Relaxed structures from a DFT study of these cases:
- tetrakis(dimethylamido)hafnium adsorbed on a full inhibitor layer of thiophene (bound by thiophene → C4H3S* + ½ H2; 4.7 per nm²) on bare Cu(111)
- the reaction Hf(NMe2)4 → C8H23HfN4* + H* (by C-H scission; Hf(NMe2)4 = tetrakis(dimethylamido)hafnium) at a full inhibitor layer of thiophene (bound by thiophene → C4H3S* + ½ H2; 4.7 per nm²) on bare Cu(111)
- tetrakis(dimethylamido)hafnium adsorbed on a full inhibitor layer of thiophene (bound by thiophene → C4H3S* + ½ H2; 4.7 per nm²), less one molecule per cell, on bare Cu(111)
- the reaction Hf(NMe2)4 → C8H23HfN4* + H* (by C-H scission; Hf(NMe2)4 = tetrakis(dimethylamido)hafnium) at a full inhibitor layer of thiophene (bound by thiophene → C4H3S* + ½ H2; 4.7 per nm²), less one molecule per cell, on bare Cu(111)
- the reaction Hf(NMe2)4 → Hf(NMe2)3* + NMe2* (Hf(NMe2)4 = tetrakis(dimethylamido)hafnium) at a full inhibitor layer of thiophene (bound by thiophene → C4H3S* + ½ H2; 4.7 per nm²), less one molecule per cell, on bare Cu(111)

They can include metastable forms and reference structures, such as a clean host or a free molecule. Learned potentials proposed many of the starting structures, and made any amorphous part.

A slab (C32Cu108H42HfN4S6), relaxed in r2SCAN+rVV10 with the first 54 atoms held:
193
Lattice="13.0813 0 0 -6.5407 11.3288 0 0 0 30" pbc="T T F"
Cu 2.907 0 6
Cu 7.267 0 6
Cu 11.628 0 6
Cu 0.727 1.259 6
Cu 5.087 1.259 6
Cu 9.448 1.259 6
Cu -1.454 2.518 6
Cu 2.907 2.518 6
Cu 7.267 2.518 6
Cu 0.727 3.776 6
Cu 5.087 3.776 6
Cu 9.448 3.776 6
Cu -1.454 5.035 6
Cu 2.907 5.035 6
Cu 7.267 5.035 6
Cu -3.634 6.294 6
Cu 0.727 6.294 6
Cu 5.087 6.294 6
Cu -1.454 7.553 6
Cu 2.907 7.553 6
Cu 7.267 7.553 6
Cu -3.634 8.811 6
Cu 0.727 8.811 6
Cu 5.087 8.811 6
Cu -5.814 10.07 6
Cu -1.453 10.07 6
Cu 2.907 10.07 6
Cu 1.454 0 8.056
Cu 5.814 0 8.056
Cu 10.174 0 8.056
Cu -0.727 1.259 8.056
Cu 3.634 1.259 8.056
Cu 7.994 1.259 8.056
Cu 1.454 2.518 8.056
Cu 5.814 2.518 8.056
Cu 10.174 2.518 8.056
Cu -0.727 3.776 8.056
Cu 3.634 3.776 8.056
Cu 7.994 3.776 8.056
Cu -2.907 5.035 8.056
Cu 1.454 5.035 8.056
Cu 5.814 5.035 8.056
Cu -0.727 6.294 8.056
Cu 3.634 6.294 8.056
Cu 7.994 6.294 8.056
Cu -2.907 7.553 8.056
Cu 1.454 7.553 8.056
Cu 5.814 7.553 8.056
Cu -5.087 8.811 8.056
Cu -0.727 8.811 8.056
Cu 3.634 8.811 8.056
Cu -2.907 10.07 8.056
Cu 1.454 10.07 8.056
Cu 5.814 10.07 8.056
Cu 6.511 1.242 10.082
Cu 2.179 1.251 10.086
Cu 10.893 1.275 10.131
Cu -0.029 2.506 10.096
Cu 4.352 2.501 10.089
Cu 8.737 2.479 10.11
Cu -2.177 3.768 10.097
Cu 2.181 3.759 10.075
Cu 6.511 3.755 10.079
Cu 0.001 5.045 10.145
Cu 4.382 5.032 10.129
Cu 8.719 5.019 10.067
Cu -2.169 6.266 10.121
Cu 2.18 6.29 10.079
Cu 6.536 6.296 10.083
Cu -0.006 7.526 10.107
Cu 8.701 7.562 10.13
Cu -2.193 8.783 10.093
Cu 2.203 8.814 10.131
Cu 6.526 8.792 10.115
Cu -4.36 10.042 10.088
Cu -0.029 10.036 10.091
Cu 4.342 10.056 10.116
Cu -2.177 11.313 10.143
Cu 2.172 11.316 10.084
Cu 6.53 11.318 10.072
Cu 4.341 7.533 10.162
Cu 7.267 4.965 12.043
Cu 2.849 -0.001 12.087
Cu 11.673 0.024 12.083
Cu 0.725 1.247 12.119
Cu 2.885 2.502 12.142
Cu 7.284 2.475 12.058
Cu 0.768 3.741 12.076
Cu 9.413 3.768 12.107
Cu 2.917 4.991 12.059
Cu 9.427 6.254 12.064
Cu -1.441 7.501 12.146
Cu 0.703 8.82 12.074
Cu 7.254 10.089 12.102
Cu 0.631 11.303 12.054
Cu 5.051 1.247 12.235
Cu 9.437 1.215 12.22
Cu 5.067 3.719 12.183
Cu -1.457 4.989 12.219
Cu 5.11 6.211 12.207
Cu 0.754 6.282 12.236
Cu 2.863 7.537 12.21
Cu 7.271 7.53 12.188
Cu -3.666 8.833 12.207
Cu 5.063 8.864 12.158
Cu -1.485 10.008 12.198
Cu 2.867 10.116 12.237
Cu -1.438 2.52 12.252
C 5.948 6.943 13.815
C -2.576 8.973 13.843
C 9.367 0.013 13.894
C 4.689 2.341 13.876
C -1.695 3.604 13.896
C 1.779 6.894 13.878
H 7.874 6.081 14.401
H 0.25 4.347 14.547
C 7.156 6.888 14.522
S 5.051 8.309 14.461
H 2.747 1.638 14.574
S -2.267 7.42 14.597
H 0.867 8.753 14.572
H -2.291 11.016 14.563
H 4.866 11.245 14.643
S 7.837 0.216 14.71
S 5.932 3.294 14.669
S 9.839 3.521 14.718
S 2.635 5.63 14.729
C 3.643 2.209 14.798
C -0.799 4.206 14.782
C 1.424 7.856 14.826
C -2.182 9.956 14.756
C 10.352 -0.001 14.885
H 0.208 1.01 15.182
C 7.343 7.924 15.481
C 6.3 8.801 15.538
H -4.754 10.617 15.696
C 3.844 2.848 16.04
C -1.346 4.592 16.028
C -1.641 8.098 16.045
C -1.66 9.465 15.976
C 5.052 3.496 16.119
C 10.399 4.302 16.136
C 1.839 7.581 16.145
H 8.231 8.011 16.097
C 9.883 0.133 16.207
C 0.254 1.388 16.219
H 0.956 2.235 16.205
H 6.188 9.666 16.178
C 8.515 0.257 16.275
C 2.515 6.389 16.255
H -0.732 1.784 16.467
H 2.742 0.363 16.726
C -4.666 11.017 16.717
H -0.759 5.044 16.819
H -1.324 10.107 16.782
H 3.125 2.832 16.851
H 5.456 4.066 16.942
H -1.296 7.47 16.851
H 9.741 4.481 16.974
H 1.654 8.245 16.981
H 10.522 0.162 17.085
N 0.656 0.352 17.145
H 2.95 5.944 17.138
H 7.895 0.386 17.151
H -4.425 10.171 17.375
H 5.304 7.662 17.826
H 4.432 9.176 18.055
H 10.57 2.427 18.493
C 5.066 8.441 18.566
H -0.799 2.426 18.916
H 7.482 7.341 18.945
Hf 6.493 11.084 18.964
H 2.986 0.742 19.06
N 6.263 9.06 19.106
H 9.171 0.435 19.256
C 11.292 2.09 19.253
N 11.266 0.649 19.42
H 4.458 7.978 19.359
C 7.148 8.079 19.691
C 10.003 0.176 19.929
H 3.476 10.419 20.041
C 2.748 0.681 20.124
H 8.032 8.565 20.109
H 11.072 2.617 20.193
N 1.39 0.233 20.322
H 6.656 7.518 20.501
H 2.916 1.677 20.564
H -3.066 11.327 20.593
H 9.769 0.615 20.911
C 1.038 0.181 21.728
H 6.545 11.174 21.857
H 1.129 1.165 22.212
H -4.858 10.811 22.281

A slab (C32Cu108H42HfN4S6), relaxed in r2SCAN+rVV10 with the first 54 atoms held:
193
Lattice="13.0813 0 0 -6.5407 11.3288 0 0 0 30" pbc="T T F"
Cu 2.907 0 6
Cu 7.267 0 6
Cu 11.628 0 6
Cu 0.727 1.259 6
Cu 5.087 1.259 6
Cu 9.448 1.259 6
Cu -1.454 2.518 6
Cu 2.907 2.518 6
Cu 7.267 2.518 6
Cu 0.727 3.776 6
Cu 5.087 3.776 6
Cu 9.448 3.776 6
Cu -1.454 5.035 6
Cu 2.907 5.035 6
Cu 7.267 5.035 6
Cu -3.634 6.294 6
Cu 0.727 6.294 6
Cu 5.087 6.294 6
Cu -1.454 7.553 6
Cu 2.907 7.553 6
Cu 7.267 7.553 6
Cu -3.634 8.811 6
Cu 0.727 8.811 6
Cu 5.087 8.811 6
Cu -5.814 10.07 6
Cu -1.453 10.07 6
Cu 2.907 10.07 6
Cu 1.454 0 8.056
Cu 5.814 0 8.056
Cu 10.174 0 8.056
Cu -0.727 1.259 8.056
Cu 3.634 1.259 8.056
Cu 7.994 1.259 8.056
Cu 1.454 2.518 8.056
Cu 5.814 2.518 8.056
Cu 10.174 2.518 8.056
Cu -0.727 3.776 8.056
Cu 3.634 3.776 8.056
Cu 7.994 3.776 8.056
Cu -2.907 5.035 8.056
Cu 1.454 5.035 8.056
Cu 5.814 5.035 8.056
Cu -0.727 6.294 8.056
Cu 3.634 6.294 8.056
Cu 7.994 6.294 8.056
Cu -2.907 7.553 8.056
Cu 1.454 7.553 8.056
Cu 5.814 7.553 8.056
Cu -5.087 8.811 8.056
Cu -0.727 8.811 8.056
Cu 3.634 8.811 8.056
Cu -2.907 10.07 8.056
Cu 1.454 10.07 8.056
Cu 5.814 10.07 8.056
Cu 2.176 1.246 10.085
Cu 6.508 1.237 10.083
Cu 10.891 1.269 10.127
Cu -0.031 2.501 10.095
Cu 4.349 2.497 10.087
Cu 8.734 2.474 10.106
Cu 6.508 3.75 10.078
Cu 2.179 3.752 10.077
Cu 10.901 3.762 10.094
Cu -0.001 5.04 10.141
Cu 4.378 5.029 10.126
Cu 8.715 5.014 10.066
Cu -2.172 6.26 10.119
Cu 2.178 6.285 10.076
Cu 6.533 6.291 10.082
Cu -0.009 7.521 10.108
Cu 8.697 7.555 10.127
Cu -2.195 8.775 10.088
Cu 2.198 8.81 10.126
Cu 6.524 8.786 10.114
Cu -4.362 10.035 10.087
Cu -0.031 10.03 10.09
Cu 4.338 10.051 10.114
Cu -2.181 11.306 10.134
Cu 2.169 11.312 10.08
Cu 6.528 11.312 10.071
Cu 4.339 7.529 10.156
Cu 7.264 4.959 12.046
Cu 11.671 0.018 12.083
Cu 0.723 1.242 12.117
Cu 2.887 2.496 12.149
Cu 7.28 2.47 12.059
Cu 0.766 3.736 12.076
Cu 9.408 3.76 12.104
Cu 2.914 4.986 12.059
Cu 9.422 6.244 12.063
Cu -1.448 7.497 12.149
Cu 0.701 8.813 12.076
Cu 7.254 10.083 12.103
Cu -3.692 11.32 12.083
Cu 0.629 11.295 12.053
Cu 5.048 1.238 12.223
Cu 9.435 1.213 12.209
Cu -1.442 2.515 12.247
Cu 5.067 3.718 12.179
Cu -1.459 4.981 12.211
Cu 5.107 6.208 12.204
Cu 0.752 6.281 12.235
Cu 2.863 7.534 12.196
Cu 7.266 7.522 12.187
Cu -3.67 8.824 12.201
Cu 5.063 8.861 12.157
Cu -1.488 10.001 12.185
Cu 2.862 10.113 12.228
C 5.947 6.937 13.816
C -2.583 8.944 13.839
C 9.349 0.026 13.882
C 4.655 2.304 13.866
C -1.672 3.6 13.894
C 1.791 6.916 13.87
H 7.869 6.065 14.4
H 0.287 4.311 14.533
C 7.155 6.874 14.523
S 5.055 8.301 14.466
H 2.721 1.584 14.568
S 5.88 3.291 14.644
S -2.28 7.39 14.593
H 0.869 8.772 14.562
H -2.277 10.986 14.552
H 4.841 11.203 14.634
S 7.819 0.234 14.695
S 9.867 3.535 14.725
S 2.64 5.651 14.724
C -2.173 9.925 14.746
C 3.604 2.177 14.783
C -0.761 4.184 14.777
C 1.421 7.873 14.819
C 3.788 11.295 14.875
H 0.226 0.874 15.156
C 7.344 7.906 15.487
C 6.303 8.786 15.546
H -4.712 10.535 15.774
C 3.788 2.85 16.013
C -1.293 4.572 16.028
C -1.635 8.065 16.033
C -1.645 9.432 15.963
H 0.938 2.157 16.133
C 4.985 3.517 16.084
C 10.448 4.301 16.143
C 1.815 7.588 16.142
H 8.231 7.99 16.102
C 9.855 0.061 16.2
C 0.251 1.3 16.174
H 6.195 9.649 16.191
C 8.49 0.208 16.264
C 2.49 6.396 16.255
H -0.746 1.69 16.392
H 2.748 0.355 16.752
H 3.065 2.84 16.82
H -0.696 5.015 16.816
H -1.284 7.435 16.835
H -1.296 10.072 16.765
C -4.643 10.988 16.773
H 5.376 4.111 16.896
H 9.798 4.484 16.986
H 1.611 8.242 16.981
H 10.49 0.047 17.08
H 7.868 0.321 17.14
H 2.908 5.944 17.142
N 0.658 0.315 17.154
H -4.389 10.184 17.477
H 5.626 7.644 18.05
H 4.64 9.102 18.132
H 10.337 2.267 18.308
H -1.049 2.478 18.744
C 5.279 8.437 18.728
H 2.908 0.994 19.024
Hf 6.491 11.173 19.009
C 11.078 2.065 19.097
H 9.14 0.193 19.203
N 6.382 9.163 19.33
N 11.198 0.646 19.371
H 7.712 7.52 19.432
H 4.638 7.971 19.492
C 9.981 0.084 19.905
H 10.785 2.632 19.993
C 2.647 1.084 20.08
C 7.255 8.287 20.077
H 3.567 10.348 20.112
N 1.324 0.561 20.329
H 2.724 2.148 20.354
H -5.022 8.86 20.544
H 3.412 0.548 20.663
H 9.682 0.577 20.842
H 6.711 7.754 20.872
C 0.95 0.677 21.724
H -0.059 0.285 21.89
H 0.958 1.723 22.068
H 1.635 0.114 22.375

A slab (C32Cu108H42HfN4S6), relaxed in r2SCAN+rVV10 with the first 54 atoms held:
193
Lattice="13.0813 0 0 -6.5407 11.3288 0 0 0 30" pbc="T T F"
Cu 2.907 0 6
Cu 7.267 0 6
Cu 11.628 0 6
Cu 0.727 1.259 6
Cu 5.087 1.259 6
Cu 9.448 1.259 6
Cu -1.454 2.518 6
Cu 2.907 2.518 6
Cu 7.267 2.518 6
Cu 0.727 3.776 6
Cu 5.087 3.776 6
Cu 9.448 3.776 6
Cu -1.454 5.035 6
Cu 2.907 5.035 6
Cu 7.267 5.035 6
Cu -3.634 6.294 6
Cu 0.727 6.294 6
Cu 5.087 6.294 6
Cu -1.454 7.553 6
Cu 2.907 7.553 6
Cu 7.267 7.553 6
Cu -3.634 8.811 6
Cu 0.727 8.811 6
Cu 5.087 8.811 6
Cu -5.814 10.07 6
Cu -1.453 10.07 6
Cu 2.907 10.07 6
Cu 1.454 0 8.056
Cu 5.814 0 8.056
Cu 10.174 0 8.056
Cu -0.727 1.259 8.056
Cu 3.634 1.259 8.056
Cu 7.994 1.259 8.056
Cu 1.454 2.518 8.056
Cu 5.814 2.518 8.056
Cu 10.174 2.518 8.056
Cu -0.727 3.776 8.056
Cu 3.634 3.776 8.056
Cu 7.994 3.776 8.056
Cu -2.907 5.035 8.056
Cu 1.454 5.035 8.056
Cu 5.814 5.035 8.056
Cu -0.727 6.294 8.056
Cu 3.634 6.294 8.056
Cu 7.994 6.294 8.056
Cu -2.907 7.553 8.056
Cu 1.454 7.553 8.056
Cu 5.814 7.553 8.056
Cu -5.087 8.811 8.056
Cu -0.727 8.811 8.056
Cu 3.634 8.811 8.056
Cu -2.907 10.07 8.056
Cu 1.454 10.07 8.056
Cu 5.814 10.07 8.056
Cu 0.002 0.009 10.077
Cu 6.508 1.249 10.089
Cu 2.187 1.259 10.074
Cu 10.892 1.271 10.129
Cu -0.034 2.515 10.085
Cu 4.339 2.505 10.119
Cu 8.738 2.475 10.121
Cu 2.195 3.763 10.087
Cu 6.524 3.762 10.087
Cu 10.899 3.77 10.095
Cu 4.389 5.042 10.129
Cu 8.717 5.014 10.08
Cu -2.174 6.269 10.119
Cu 2.17 6.288 10.082
Cu 6.541 6.296 10.084
Cu -0.016 7.521 10.112
Cu 8.692 7.568 10.142
Cu -2.194 8.78 10.096
Cu 2.199 8.802 10.133
Cu 6.531 8.79 10.088
Cu -4.358 10.041 10.086
Cu -0.023 10.038 10.083
Cu 4.337 10.066 10.086
Cu -2.174 11.313 10.122
Cu 2.172 11.313 10.082
Cu 0.005 5.03 10.169
Cu 4.337 7.52 10.152
Cu 11.668 0.001 12.072
Cu 0.73 1.243 12.124
Cu 7.273 2.489 12.073
Cu 0.783 3.747 12.108
Cu 9.402 3.766 12.131
Cu 2.962 5.028 12.069
Cu 7.262 5 12.082
Cu 9.419 6.256 12.061
Cu 0.703 8.808 12.066
Cu 5.049 8.849 12.082
Cu 7.243 10.078 12.081
Cu -3.677 11.302 12.056
Cu 0.64 11.308 12.05
Cu 5.051 1.241 12.223
Cu 9.427 1.176 12.223
Cu 11.605 2.515 12.222
Cu 5.094 3.771 12.156
Cu -1.466 4.982 12.211
Cu 0.754 6.29 12.234
Cu 5.154 6.29 12.241
Cu -1.459 7.496 12.169
Cu 2.897 7.521 12.245
Cu 7.235 7.572 12.232
Cu -3.664 8.827 12.228
Cu -1.462 10.006 12.158
Cu 2.863 10.078 12.221
Cu 2.917 2.505 12.254
H 1.372 2.491 13.091
C -2.547 8.871 13.849
C 4.518 2.055 13.939
C -1.814 3.498 13.91
C 1.79 6.773 13.901
C 6.445 6.883 13.934
C 2.831 11.204 13.906
H 0.118 0.788 14.433
H -1.914 10.881 14.448
H 0.048 4.401 14.592
H 8.13 5.649 14.559
S -2.339 7.316 14.627
H 1.235 8.772 14.57
H -5.45 10.138 14.578
H 4.836 10.733 14.578
H 2.735 1.053 14.659
S 5.59 3.216 14.692
S 9.731 3.259 14.714
C -1.91 9.819 14.663
S 7.916 0.285 14.774
C -0.982 4.155 14.819
S 2.415 5.386 14.766
S 5.159 7.64 14.833
C 1.612 7.791 14.838
C 3.517 1.771 14.871
C 7.248 6.205 14.856
C 3.839 11.052 14.861
C 0.157 0.909 15.521
C -5.322 10.12 15.667
C -1.284 9.293 15.817
H -0.252 1.827 15.938
C -1.441 7.939 15.948
H -4.255 10.04 15.888
C 3.611 2.466 16.099
C -1.571 4.458 16.07
H 7.252 9.24 16.069
C 4.694 3.308 16.154
C 10.207 4.04 16.164
C 6.832 6.302 16.201
C 1.956 7.456 16.167
C 3.451 11.28 16.198
N 0.676 0.009 16.282
C 8.659 0.267 16.315
C 2.41 6.166 16.29
C 5.689 7.052 16.352
H -0.72 9.901 16.516
H -1.044 7.293 16.716
H 2.893 2.353 16.905
H -1.044 4.966 16.869
H 5.003 3.967 16.952
H 9.529 4.135 17
H 7.349 5.823 17.025
H 1.868 8.149 16.997
H 4.138 11.244 17.035
H 8.104 0.519 17.208
H 2.754 5.657 17.179
H 5.119 7.233 17.251
H 0.841 3.673 17.743
H -2.731 9.721 17.912
H 3.379 0.098 17.974
H -0.499 2.566 18.048
H 5.961 9.15 18.41
H 4.243 9.53 18.372
Hf 0.76 0.162 18.472
C 0.389 3.025 18.507
C -3.125 10.501 18.572
N 1.323 2.017 18.981
H 3.013 3.284 18.984
C 5.157 9.652 18.968
H -4.133 8.065 19.114
N -4.443 10.147 19.085
N 5.478 11.055 19.187
H 10.031 0.425 19.282
H 0.023 3.661 19.326
H -2.404 10.673 19.383
C 2.472 2.591 19.644
C -4.444 8.881 19.78
C 10.964 0.446 19.863
H 5.029 9.11 19.915
H 11.249 1.488 20.012
H 3.165 1.808 19.954
H 7.64 8.655 20.161
H 2.171 3.155 20.538
H -3.752 8.896 20.633
H 10.749 0.008 20.847

A slab (C32Cu108H42HfN4S6), relaxed in r2SCAN+rVV10 with the first 54 atoms held:
193
Lattice="13.0813 0 0 -6.5407 11.3288 0 0 0 30" pbc="T T F"
Cu 2.907 0 6
Cu 7.267 0 6
Cu 11.628 0 6
Cu 0.727 1.259 6
Cu 5.087 1.259 6
Cu 9.448 1.259 6
Cu -1.454 2.518 6
Cu 2.907 2.518 6
Cu 7.267 2.518 6
Cu 0.727 3.776 6
Cu 5.087 3.776 6
Cu 9.448 3.776 6
Cu -1.454 5.035 6
Cu 2.907 5.035 6
Cu 7.267 5.035 6
Cu -3.634 6.294 6
Cu 0.727 6.294 6
Cu 5.087 6.294 6
Cu -1.454 7.553 6
Cu 2.907 7.553 6
Cu 7.267 7.553 6
Cu -3.634 8.811 6
Cu 0.727 8.811 6
Cu 5.087 8.811 6
Cu -5.814 10.07 6
Cu -1.453 10.07 6
Cu 2.907 10.07 6
Cu 1.454 0 8.056
Cu 5.814 0 8.056
Cu 10.174 0 8.056
Cu -0.727 1.259 8.056
Cu 3.634 1.259 8.056
Cu 7.994 1.259 8.056
Cu 1.454 2.518 8.056
Cu 5.814 2.518 8.056
Cu 10.174 2.518 8.056
Cu -0.727 3.776 8.056
Cu 3.634 3.776 8.056
Cu 7.994 3.776 8.056
Cu -2.907 5.035 8.056
Cu 1.454 5.035 8.056
Cu 5.814 5.035 8.056
Cu -0.727 6.294 8.056
Cu 3.634 6.294 8.056
Cu 7.994 6.294 8.056
Cu -2.907 7.553 8.056
Cu 1.454 7.553 8.056
Cu 5.814 7.553 8.056
Cu -5.087 8.811 8.056
Cu -0.727 8.811 8.056
Cu 3.634 8.811 8.056
Cu -2.907 10.07 8.056
Cu 1.454 10.07 8.056
Cu 5.814 10.07 8.056
Cu 0.008 0.011 10.074
Cu 6.511 1.24 10.105
Cu 2.188 1.257 10.077
Cu 10.889 1.278 10.131
Cu -0.034 2.513 10.089
Cu 4.342 2.503 10.121
Cu 8.737 2.48 10.114
Cu 2.194 3.759 10.082
Cu 6.522 3.758 10.078
Cu 10.902 3.769 10.098
Cu 4.393 5.044 10.127
Cu 8.72 5.02 10.071
Cu -2.173 6.267 10.123
Cu 2.168 6.288 10.08
Cu 6.539 6.298 10.082
Cu -0.017 7.522 10.11
Cu 8.691 7.567 10.147
Cu -2.194 8.782 10.098
Cu 2.191 8.8 10.128
Cu 6.529 8.791 10.087
Cu -4.356 10.041 10.089
Cu -0.024 10.042 10.099
Cu 4.334 10.069 10.087
Cu -2.175 11.312 10.129
Cu 2.167 11.314 10.084
Cu 0.006 5.028 10.172
Cu 4.332 7.52 10.153
Cu 11.674 0.011 12.057
Cu 0.73 1.242 12.137
Cu 7.275 2.49 12.066
Cu 0.789 3.74 12.109
Cu 5.088 3.778 12.149
Cu 9.405 3.769 12.114
Cu 2.958 5.026 12.051
Cu 7.271 4.998 12.055
Cu 9.42 6.256 12.068
Cu 0.697 8.801 12.074
Cu 5.048 8.852 12.081
Cu 7.242 10.074 12.078
Cu -3.677 11.302 12.064
Cu 0.648 11.292 12.099
Cu 5.045 1.233 12.238
Cu 9.424 1.198 12.217
Cu 11.602 2.527 12.243
Cu -1.465 4.988 12.225
Cu 0.754 6.284 12.232
Cu 5.159 6.295 12.247
Cu -1.459 7.499 12.166
Cu 7.227 7.569 12.24
Cu -3.667 8.815 12.23
Cu -1.476 10.003 12.18
Cu 2.858 10.074 12.195
Cu 2.92 2.499 12.251
Cu 2.885 7.527 12.251
H 1.39 2.473 13.101
C 9.253 0.083 13.87
C 4.58 2.146 13.935
C -1.751 3.542 13.94
C 1.796 6.794 13.901
C 6.306 6.881 13.935
C -2.614 8.88 13.891
H 4.618 10.489 14.36
S 5.774 3.278 14.544
H 8.046 5.707 14.535
H -5.469 10.774 14.458
H -2.153 10.923 14.517
H -0.403 1.081 14.557
H 0.174 4.358 14.557
H 0.984 8.679 14.642
S 2.524 5.434 14.723
S -2.374 7.341 14.689
C 3.643 10.802 14.716
S 7.812 0.349 14.817
H 2.774 1.338 14.834
S 9.819 3.362 14.803
C -0.855 4.151 14.823
C 7.195 6.303 14.848
C -2.118 9.866 14.752
C 3.632 1.989 14.949
C 1.457 7.73 14.88
S 5.115 7.746 14.863
C -5.492 10.491 15.518
C -0.529 0.928 15.633
H 7.279 9.446 15.597
H -4.487 10.584 15.935
C -1.578 9.385 15.968
C 3.204 10.563 16.036
C 3.869 2.744 16.122
C 4.998 3.518 16.052
C -1.378 4.473 16.098
C -1.647 8.02 16.086
H 11.867 1.583 16.168
C 10.387 4.11 16.24
C 6.919 6.567 16.207
C 1.77 7.353 16.204
N 0.121 0.017 16.267
C 2.361 6.115 16.284
C 1.921 10.996 16.25
C 5.796 7.343 16.382
H -1.143 10.031 16.722
H 5.399 4.204 16.783
H 3.814 10.063 16.781
H -0.797 4.967 16.869
H -1.294 7.398 16.894
H 3.223 2.732 16.991
H 7.523 6.188 17.024
H 9.742 4.238 17.099
H 1.565 7.977 17.066
H 2.719 5.596 17.162
H 1.338 10.941 17.159
H 5.325 7.649 17.306
H 0.589 3.248 17.718
H -3.776 8.971 17.716
H 1.616 1.831 17.91
H 7.592 8.742 18.033
C 0.939 2.509 18.45
C -4.552 9.108 18.48
Hf 6.585 11.191 18.466
H -2.653 11.025 18.588
H 10.337 0.255 18.815
H 3.058 9.99 18.91
N -4.672 10.504 18.882
N -0.164 1.762 19.041
H -1.538 3.356 19.09
H 1.544 3.021 19.211
H -4.323 8.456 19.334
N 5.147 10.015 19.262
H 4.443 8.033 19.435
C 3.831 10.63 19.356
C -3.427 11.056 19.365
H 2.978 0.765 19.673
C -1.091 2.606 19.757
H 6.157 8.263 19.827
C 5.168 8.717 19.9
H 11.187 2.01 20.191
H -3.053 10.493 20.231
H 3.549 10.822 20.401
H -0.589 3.142 20.573
H 4.907 8.791 20.965
